Relaxed structures from a DFT study of atomic H adsorbed on Si-terminated tetragonal MoSi2(112) precovered with 7.3 N per nm²

They can include metastable forms and reference structures, such as a clean host or a free molecule. Learned potentials proposed many of the starting structures, and made any amorphous part.

A slab (HMo24N9Si60), relaxed in rev-vdW-DF2 with the first 48 atoms held:
94
Lattice="12.8556 0 0 -3.222 9.6417 0 0 0 22.5" pbc="T T F"
Si 3.178 3.18 6
Si 9.606 3.18 6
Si -0.039 6.394 6
Si 6.389 6.394 6
Si 3.172 9.608 6
Si 9.6 9.608 6
Si 5.609 2.397 6.673
Si 12.036 2.397 6.673
Si 2.392 5.611 6.673
Si 8.82 5.611 6.673
Si -0.825 8.825 6.673
Si 5.603 8.825 6.673
Mo 1.581 1.583 7.321
Mo 8.009 1.583 7.321
Mo 4.793 4.797 7.321
Mo 11.22 4.797 7.321
Mo 1.576 8.011 7.321
Mo 8.004 8.011 7.321
Si 3.982 0.769 7.968
Si 10.41 0.769 7.968
Si 0.765 3.983 7.968
Si 7.193 3.983 7.968
Si 3.977 7.197 7.968
Si 10.404 7.197 7.968
Si 3.196 3.199 8.641
Si 9.624 3.199 8.641
Si -0.02 6.413 8.641
Si 6.407 6.413 8.641
Si 3.191 9.627 8.641
Si 9.619 9.627 8.641
Mo 5.597 2.385 9.289
Mo 12.024 2.385 9.289
Mo 2.38 5.599 9.289
Mo 8.808 5.599 9.289
Mo -0.836 8.813 9.289
Mo 5.591 8.813 9.289
Si 1.57 1.571 9.937
Si 7.997 1.571 9.937
Si 4.781 4.785 9.937
Si 11.209 4.785 9.937
Si 1.564 7.999 9.937
Si 7.992 7.999 9.937
Si 4 0.787 10.609
Si 10.428 0.787 10.609
Si 0.784 4.001 10.609
Si 7.212 4.001 10.609
Si 3.995 7.215 10.609
Si 10.423 7.215 10.609
Mo 3.173 3.174 11.234
Mo 6.413 6.411 11.245
Mo 9.583 3.228 11.316
Mo 0.011 6.388 11.328
Mo 9.605 9.611 11.253
Mo 3.181 9.623 11.365
Si 8.806 5.683 11.849
Si 5.58 2.379 11.924
Si 12.005 2.409 11.929
Si 2.408 5.582 11.914
Si -0.803 8.78 11.895
Si 5.623 8.826 11.95
Si 1.572 1.569 12.431
Si 4.798 4.827 12.385
Si 8.052 8.058 12.538
Si -1.556 4.862 12.632
Si 8.065 1.655 12.727
Si 1.656 8.039 12.751
Mo 3.948 0.806 13.206
Mo 10.473 0.832 13.234
Mo 0.799 3.909 13.201
Mo 7.11 4.096 13.201
Mo -2.42 7.241 13.162
Mo 4.046 7.18 13.18
Si -3.059 9.452 13.824
Si 9.495 3.701 13.891
Si 6.067 6.134 14.031
Si 0.303 6.239 14.034
Si 6.5 0.148 14.059
Si 2.808 2.794 14.068
Si -0.713 8.825 14.479
Si -0.812 2.485 14.626
Si 5.412 2.931 14.601
N 8.527 4.957 14.555
Si 6.027 8.733 14.617
Si 3.161 5.408 14.696
N 12.102 0.762 14.837
N 10.321 2.531 14.768
N -0.899 7.157 14.815
N 5.432 1.222 14.873
N 1.457 5.319 14.892
N 4.312 8.692 14.871
N 3.878 3.795 15.041
Si 8.671 6.646 15.082
N 6.964 7.232 15.05
H 9.189 6.742 16.48

A slab (HMo24N9Si60), relaxed in rev-vdW-DF2 with the first 48 atoms held:
94
Lattice="12.8556 0 0 -3.222 9.6417 0 0 0 22.5" pbc="T T F"
Si 3.178 3.18 6
Si 9.606 3.18 6
Si -0.039 6.394 6
Si 6.389 6.394 6
Si 3.172 9.608 6
Si 9.6 9.608 6
Si 5.609 2.397 6.673
Si 12.036 2.397 6.673
Si 2.392 5.611 6.673
Si 8.82 5.611 6.673
Si -0.825 8.825 6.673
Si 5.603 8.825 6.673
Mo 1.581 1.583 7.321
Mo 8.009 1.583 7.321
Mo 4.793 4.797 7.321
Mo 11.22 4.797 7.321
Mo 1.576 8.011 7.321
Mo 8.004 8.011 7.321
Si 3.982 0.769 7.968
Si 10.41 0.769 7.968
Si 0.765 3.983 7.968
Si 7.193 3.983 7.968
Si 3.977 7.197 7.968
Si 10.404 7.197 7.968
Si 3.196 3.199 8.641
Si 9.624 3.199 8.641
Si -0.02 6.413 8.641
Si 6.407 6.413 8.641
Si 3.191 9.627 8.641
Si 9.619 9.627 8.641
Mo 5.597 2.385 9.289
Mo 12.024 2.385 9.289
Mo 2.38 5.599 9.289
Mo 8.808 5.599 9.289
Mo -0.836 8.813 9.289
Mo 5.591 8.813 9.289
Si 1.57 1.571 9.937
Si 7.997 1.571 9.937
Si 4.781 4.785 9.937
Si 11.209 4.785 9.937
Si 1.564 7.999 9.937
Si 7.992 7.999 9.937
Si 4 0.787 10.609
Si 10.428 0.787 10.609
Si 0.784 4.001 10.609
Si 7.212 4.001 10.609
Si 3.995 7.215 10.609
Si 10.423 7.215 10.609
Mo 3.161 3.182 11.245
Mo 6.411 6.41 11.246
Mo 9.597 3.209 11.321
Mo 0.013 6.383 11.327
Mo 9.615 9.608 11.259
Mo 3.183 9.624 11.358
Si 5.582 2.384 11.934
Si 11.999 2.408 11.921
Si 2.423 5.6 11.881
Si 8.799 5.658 11.867
Si -0.798 8.791 11.879
Si 5.613 8.809 11.951
Si 4.759 4.823 12.399
Si 1.583 1.578 12.451
Si 8.053 8.077 12.506
Si 8.078 1.646 12.731
Si -1.567 4.849 12.668
Si 1.662 8.064 12.689
Mo 3.954 0.806 13.194
Mo 10.489 0.817 13.247
Mo 0.813 3.919 13.227
Mo 7.091 4.058 13.171
Mo -2.393 7.241 13.203
Mo 4.05 7.193 13.181
Si -3 9.47 13.809
Si 9.456 3.642 13.946
Si 6.539 0.124 14.04
Si 2.86 2.836 14.047
Si 6.026 6.071 14.042
Si 0.409 6.267 13.951
Si -0.647 8.818 14.479
Si -0.785 2.476 14.626
Si 5.453 2.864 14.615
N 1.687 5.341 14.63
Si 6.067 8.703 14.626
N 8.498 4.811 14.739
N 12.151 0.756 14.831
N 10.348 2.484 14.77
Si 8.633 6.524 14.793
N -0.777 7.146 14.801
N 4.337 8.633 14.845
N 5.447 1.154 14.871
N 6.978 7.167 15.046
N 3.945 3.734 15.077
Si 3.377 5.436 15.117
H 3.501 5.965 16.508
